Relaxed structures from a DFT study of CH3NH2 adsorbed on Al/Ni-terminated NiAl(110)

They can include metastable forms and reference structures, such as a clean host or a free molecule. Learned potentials proposed many of the starting structures, and made any amorphous part.

A slab (Al32CH5NNi32), relaxed in rev-vdW-DF2 with the first 32 atoms held:
71
Lattice="9.9787 0 0 -3.3262 9.408 0 0 0 22.5" pbc="T T F"
Ni 0 0 6
Al 2.495 0 6
Ni 4.989 0 6
Al 7.484 0 6
Al -0.832 2.352 6
Ni 1.663 2.352 6
Al 4.158 2.352 6
Ni 6.652 2.352 6
Ni -1.663 4.704 6
Al 0.832 4.704 6
Ni 3.326 4.704 6
Al 5.821 4.704 6
Al -2.495 7.056 6
Ni 0 7.056 6
Al 2.495 7.056 6
Ni 4.989 7.056 6
Al 0.832 1.176 8.037
Ni 3.326 1.176 8.037
Al 5.821 1.176 8.037
Ni 8.316 1.176 8.037
Ni 0 3.528 8.037
Al 2.495 3.528 8.037
Ni 4.989 3.528 8.037
Al 7.484 3.528 8.037
Al -0.832 5.88 8.037
Ni 1.663 5.88 8.037
Al 4.158 5.88 8.037
Ni 6.653 5.88 8.037
Ni -1.663 8.232 8.037
Al 0.832 8.232 8.037
Ni 3.326 8.232 8.037
Al 5.821 8.232 8.037
Ni 0.003 0 10.024
Al -0.831 2.357 10.049
Ni 1.661 2.351 10.027
Ni -1.66 4.708 10.024
Ni 3.326 4.705 10.024
Al 5.826 4.706 10.049
Ni -0.001 7.054 10.023
Al 2.491 7.053 10.049
Ni 4.99 7.053 10.026
Al -0.832 9.404 10.049
Ni 5.001 0.015 10.054
Ni 6.639 2.332 10.064
Al 4.155 2.353 10.062
Al 0.834 4.702 10.058
Al -2.496 7.057 10.058
Al 4.161 9.406 10.062
Ni 3.316 1.169 11.965
Ni 8.329 1.184 11.963
Ni 0.006 3.528 11.981
Ni 4.993 3.54 11.963
Ni 1.665 5.876 11.98
Ni 6.652 5.886 11.981
Ni -1.667 8.232 11.981
Ni 3.325 8.218 11.964
Al 7.493 3.541 12.126
Al 0.825 8.222 12.126
Al 0.832 1.175 12.156
Al 2.504 3.523 12.16
Al -0.83 5.881 12.155
Al 4.158 5.878 12.155
Al 5.814 8.238 12.16
Al 5.814 1.162 12.348
N 5.919 1.311 14.437
H 6.925 1.419 14.627
H 5.479 2.214 14.656
H 2.503 8.69 15.003
H 4.274 0.149 15.062
C 5.347 0.23 15.277
H 5.496 0.428 16.348

A slab (Al32CH5NNi32), relaxed in rev-vdW-DF2 with the first 32 atoms held:
71
Lattice="9.9787 0 0 -3.3262 9.408 0 0 0 22.5" pbc="T T F"
Ni 0 0 6
Al 2.495 0 6
Ni 4.989 0 6
Al 7.484 0 6
Al -0.832 2.352 6
Ni 1.663 2.352 6
Al 4.158 2.352 6
Ni 6.652 2.352 6
Ni -1.663 4.704 6
Al 0.832 4.704 6
Ni 3.326 4.704 6
Al 5.821 4.704 6
Al -2.495 7.056 6
Ni 0 7.056 6
Al 2.495 7.056 6
Ni 4.989 7.056 6
Al 0.832 1.176 8.037
Ni 3.326 1.176 8.037
Al 5.821 1.176 8.037
Ni 8.316 1.176 8.037
Ni 0 3.528 8.037
Al 2.495 3.528 8.037
Ni 4.989 3.528 8.037
Al 7.484 3.528 8.037
Al -0.832 5.88 8.037
Ni 1.663 5.88 8.037
Al 4.158 5.88 8.037
Ni 6.653 5.88 8.037
Ni -1.663 8.232 8.037
Al 0.832 8.232 8.037
Ni 3.326 8.232 8.037
Al 5.821 8.232 8.037
Al 4.156 2.345 10.047
Ni 1.664 2.353 10.025
Al 0.832 4.709 10.05
Ni 3.323 4.703 10.024
Al -2.489 7.06 10.047
Ni 0.002 7.058 10.025
Ni 4.989 7.059 10.024
Ni 1.662 9.406 10.025
Ni 6.652 9.407 10.026
Al 2.494 0.001 10.059
Al -0.83 2.351 10.06
Ni 6.663 2.369 10.06
Al 5.819 4.706 10.064
Ni 8.303 4.688 10.06
Al 2.497 7.054 10.057
Al 4.154 9.407 10.05
Ni 3.325 1.176 11.982
Ni 8.316 1.164 11.965
Ni 0.012 3.533 11.964
Ni 4.971 3.514 11.959
Ni 1.67 5.88 11.98
Ni 6.66 5.903 11.959
Ni -1.664 8.234 11.982
Ni 3.329 8.226 11.98
Al 5.817 1.163 12.135
Al -0.821 5.889 12.134
Al 0.828 1.179 12.154
Al 2.495 3.528 12.155
Al 4.169 5.872 12.157
Al 0.833 8.231 12.154
Al 5.821 8.232 12.155
Al 7.492 3.523 12.338
N 7.318 3.653 14.416
H 6.373 3.3 14.62
H 7.283 4.665 14.606
H 8.335 1.913 15.033
H -0.656 3.389 15.013
C 8.334 2.985 15.268
H 8.129 3.136 16.338

A slab (Al32CH5NNi32), relaxed in rev-vdW-DF2 with the first 32 atoms held:
71
Lattice="9.9787 0 0 -3.3262 9.408 0 0 0 22.5" pbc="T T F"
Ni 0 0 6
Al 2.495 0 6
Ni 4.989 0 6
Al 7.484 0 6
Al -0.832 2.352 6
Ni 1.663 2.352 6
Al 4.158 2.352 6
Ni 6.652 2.352 6
Ni -1.663 4.704 6
Al 0.832 4.704 6
Ni 3.326 4.704 6
Al 5.821 4.704 6
Al -2.495 7.056 6
Ni 0 7.056 6
Al 2.495 7.056 6
Ni 4.989 7.056 6
Al 0.832 1.176 8.037
Ni 3.326 1.176 8.037
Al 5.821 1.176 8.037
Ni 8.316 1.176 8.037
Ni 0 3.528 8.037
Al 2.495 3.528 8.037
Ni 4.989 3.528 8.037
Al 7.484 3.528 8.037
Al -0.832 5.88 8.037
Ni 1.663 5.88 8.037
Al 4.158 5.88 8.037
Ni 6.653 5.88 8.037
Ni -1.663 8.232 8.037
Al 0.832 8.232 8.037
Ni 3.326 8.232 8.037
Al 5.821 8.232 8.037
Ni 0.002 0 10.024
Al -0.831 2.357 10.049
Ni 1.661 2.352 10.026
Ni -1.661 4.708 10.024
Ni 3.326 4.706 10.024
Al 5.825 4.706 10.049
Ni -0.001 7.054 10.022
Al 2.491 7.053 10.049
Ni 4.989 7.054 10.026
Al -0.833 9.404 10.049
Ni 5 0.016 10.054
Ni 6.638 2.332 10.064
Al 4.155 2.353 10.062
Al 0.833 4.703 10.058
Al 7.482 7.057 10.058
Al 4.16 9.406 10.062
Ni 3.315 1.169 11.964
Ni 8.327 1.184 11.963
Ni 0.005 3.528 11.981
Ni 4.993 3.542 11.963
Ni 1.664 5.876 11.98
Ni 6.651 5.885 11.981
Ni -1.667 8.232 11.98
Ni 3.324 8.219 11.964
Al 7.493 3.541 12.126
Al 0.825 8.222 12.125
Al 0.831 1.176 12.155
Al 2.503 3.523 12.16
Al -0.831 5.882 12.155
Al 4.157 5.879 12.155
Al 5.813 8.239 12.16
Al 5.813 1.164 12.348
N 5.916 1.31 14.436
H 6.924 1.312 14.642
H 5.571 2.258 14.643
H 4.145 0.33 15.028
H 2.28 8.718 15.027
C 5.215 0.306 15.274
H 5.354 0.505 16.346

A slab (Al32CH5NNi32), relaxed in rev-vdW-DF2 with the first 32 atoms held:
71
Lattice="9.9787 0 0 -3.3262 9.408 0 0 0 22.5" pbc="T T F"
Ni 0 0 6
Al 2.495 0 6
Ni 4.989 0 6
Al 7.484 0 6
Al -0.832 2.352 6
Ni 1.663 2.352 6
Al 4.158 2.352 6
Ni 6.652 2.352 6
Ni -1.663 4.704 6
Al 0.832 4.704 6
Ni 3.326 4.704 6
Al 5.821 4.704 6
Al -2.495 7.056 6
Ni 0 7.056 6
Al 2.495 7.056 6
Ni 4.989 7.056 6
Al 0.832 1.176 8.037
Ni 3.326 1.176 8.037
Al 5.821 1.176 8.037
Ni 8.316 1.176 8.037
Ni 0 3.528 8.037
Al 2.495 3.528 8.037
Ni 4.989 3.528 8.037
Al 7.484 3.528 8.037
Al -0.832 5.88 8.037
Ni 1.663 5.88 8.037
Al 4.158 5.88 8.037
Ni 6.653 5.88 8.037
Ni -1.663 8.232 8.037
Al 0.832 8.232 8.037
Ni 3.326 8.232 8.037
Al 5.821 8.232 8.037
Ni -0.003 0.01 10.017
Ni 1.671 2.348 10.033
Ni 6.664 2.355 10.017
Ni 3.316 4.704 10.019
Ni 8.311 4.707 10.031
Ni 0 7.043 10.016
Al 2.495 -0.001 10.054
Al -0.826 2.359 10.051
Al 4.16 2.353 10.054
Al 0.827 4.696 10.051
Al 5.82 4.704 10.053
Al 2.51 7.08 10.111
Ni 4.98 7.06 10.051
Al 7.482 7.056 10.052
Ni 1.67 9.405 10.051
Al 4.14 9.386 10.113
Ni 3.34 1.171 11.987
Ni 8.345 1.216 11.977
Ni 0.001 3.526 11.989
Ni 4.992 3.529 11.982
Ni 1.636 5.842 11.975
Ni 6.644 5.887 11.985
Ni -1.671 8.229 11.979
Al 5.831 1.217 12.106
Al 4.155 5.841 12.108
Al 0.787 8.213 12.092
Al 5.85 8.25 12.101
Al 0.844 1.176 12.163
Al 2.499 3.52 12.165
Al 7.483 3.539 12.165
Al -0.841 5.879 12.166
Ni 3.327 8.232 12.227
N 3.179 8.187 14.351
H 2.794 7.257 14.552
H 2.437 8.852 14.6
H 8.099 0.026 14.944
H 5.135 7.691 14.975
C 4.367 8.445 15.197
H 4.125 8.407 16.271

A slab (Al32CH5NNi32), relaxed in rev-vdW-DF2 with the first 32 atoms held:
71
Lattice="9.9787 0 0 -3.3262 9.408 0 0 0 22.5" pbc="T T F"
Ni 0 0 6
Al 2.495 0 6
Ni 4.989 0 6
Al 7.484 0 6
Al -0.832 2.352 6
Ni 1.663 2.352 6
Al 4.158 2.352 6
Ni 6.652 2.352 6
Ni -1.663 4.704 6
Al 0.832 4.704 6
Ni 3.326 4.704 6
Al 5.821 4.704 6
Al -2.495 7.056 6
Ni 0 7.056 6
Al 2.495 7.056 6
Ni 4.989 7.056 6
Al 0.832 1.176 8.037
Ni 3.326 1.176 8.037
Al 5.821 1.176 8.037
Ni 8.316 1.176 8.037
Ni 0 3.528 8.037
Al 2.495 3.528 8.037
Ni 4.989 3.528 8.037
Al 7.484 3.528 8.037
Al -0.832 5.88 8.037
Ni 1.663 5.88 8.037
Al 4.158 5.88 8.037
Ni 6.653 5.88 8.037
Ni -1.663 8.232 8.037
Al 0.832 8.232 8.037
Ni 3.326 8.232 8.037
Al 5.821 8.232 8.037
Ni 1.663 2.365 10.016
Ni -1.653 4.704 10.018
Ni 3.331 4.701 10.031
Ni -0.008 7.06 10.033
Ni 4.978 7.054 10.018
Ni 1.666 9.398 10.017
Al 2.495 0.001 10.054
Al 7.501 0.023 10.113
Ni 9.972 0.003 10.051
Ni 6.661 2.349 10.051
Al 9.131 2.328 10.111
Al 4.16 2.352 10.052
Al 0.836 4.712 10.051
Al 5.822 4.704 10.053
Al 2.489 7.05 10.051
Al 7.482 7.055 10.054
Ni 3.334 1.179 11.979
Ni 4.997 3.521 11.985
Ni 0.026 3.566 11.975
Ni 1.662 5.882 11.989
Ni 6.65 5.879 11.982
Ni -1.677 8.238 11.987
Ni 3.296 8.192 11.977
Al 0.875 1.195 12.092
Al 5.792 1.159 12.101
Al 7.486 3.567 12.107
Al 5.81 8.192 12.106
Ni 8.314 1.177 12.227
Al 2.504 3.53 12.166
Al -0.836 5.889 12.165
Al 4.158 5.869 12.165
Al 0.819 8.232 12.163
N 8.461 1.225 14.351
H 9.225 0.586 14.599
H 8.814 2.166 14.554
H 3.585 9.33 14.942
H 6.488 1.651 14.976
C 7.282 0.924 15.197
H 7.522 0.969 16.27
